Computed properties of Nb6Sn2As (P-62m)

Nb6Sn2As was derived from Hf6Sb2As (P-62m; itself a constructed crystal) by replacing Sb by Sn, then replacing Hf by Nb.

How was it computed?
We optimised the atoms and lattice with plane-wave r2SCAN in our DFT code, keeping the symmetry. For comparison we relaxed it with the hybrid HSE06 (our DFT code) and PBEsol (our DFT code).

Computing times, on virtual CPUs of a shared AMD EPYC server
Method | k-points | One run
r2SCAN (our DFT code) | 5×5×8 | 52 s on 1 CPU
r2SCAN (GPAW) | 5×5×8 | not given
PBEsol (our DFT code) | 5×5×8 | 30 s on 1 CPU
r2SCAN+SOC (our DFT code) | 5×5×8 | 2.8 min on 2 CPUs
HSE06 (our DFT code) | 5×5×8 | 98 s on 6 CPUs
HSEsol (our DFT code) | 5×5×8 | 62 s on 6 CPUs
One run is the wall time to compute the 9-atom cell from scratch, at fixed geometry with those k-points, plus any analysis of its bands, orbitals and charges, which differs between methods.

HSE06 tends to make a metal's bands too wide and its moments too large, so a GGA is often nearer to measurement. The density of states is a broadened average over interpolated bands, and can be 20% or more from the value at the Fermi level itself.

What does the calculation predict?
Formation energy (eV/atom): r2SCAN gives −0.289, HSE06 gives −0.352, PBEsol gives −0.286
Volume per atom (Å³): r2SCAN gives 18.64, HSE06 gives 18.41, PBEsol gives 18.19
Bulk modulus (GPa): PBEsol gives 170
Density of states at E_F (states/eV per atom): r2SCAN gives 0.85, HSE06 gives 0.67, PBEsol gives 0.90
Shear modulus (GPa): PBEsol gives 63
Debye temperature from elasticity (K): PBEsol gives 339

It has no band gap in r2SCAN, and the states at the Fermi level are mainly Nb d. It has none in HSE06 or HSEsol either.

What is known of its stability?
At 0 K, PBEsol finds no imaginary vibration at the zone centre, though the machine-learned potential PET-MAD-S 1.6 finds it unstable, with imaginary vibration in a supercell of 36 atoms (down to 56i cm⁻¹).

Where are the atoms?
The crystal is hexagonal (P-62m). Its primitive cell in extended XYZ format, in Å:
9
Lattice="7.5108 0 0 -3.7554 6.5046 0 0 0 3.4346" pbc="T T T"
As 0 0 1.717
Sn 3.755 2.168 0
Sn 0 4.336 0
Nb -2.807 4.862 0
Nb 5.614 0 0
Nb 0.948 1.642 0
Nb -1.392 2.411 1.717
Nb 2.784 0 1.717
Nb 2.364 4.094 1.717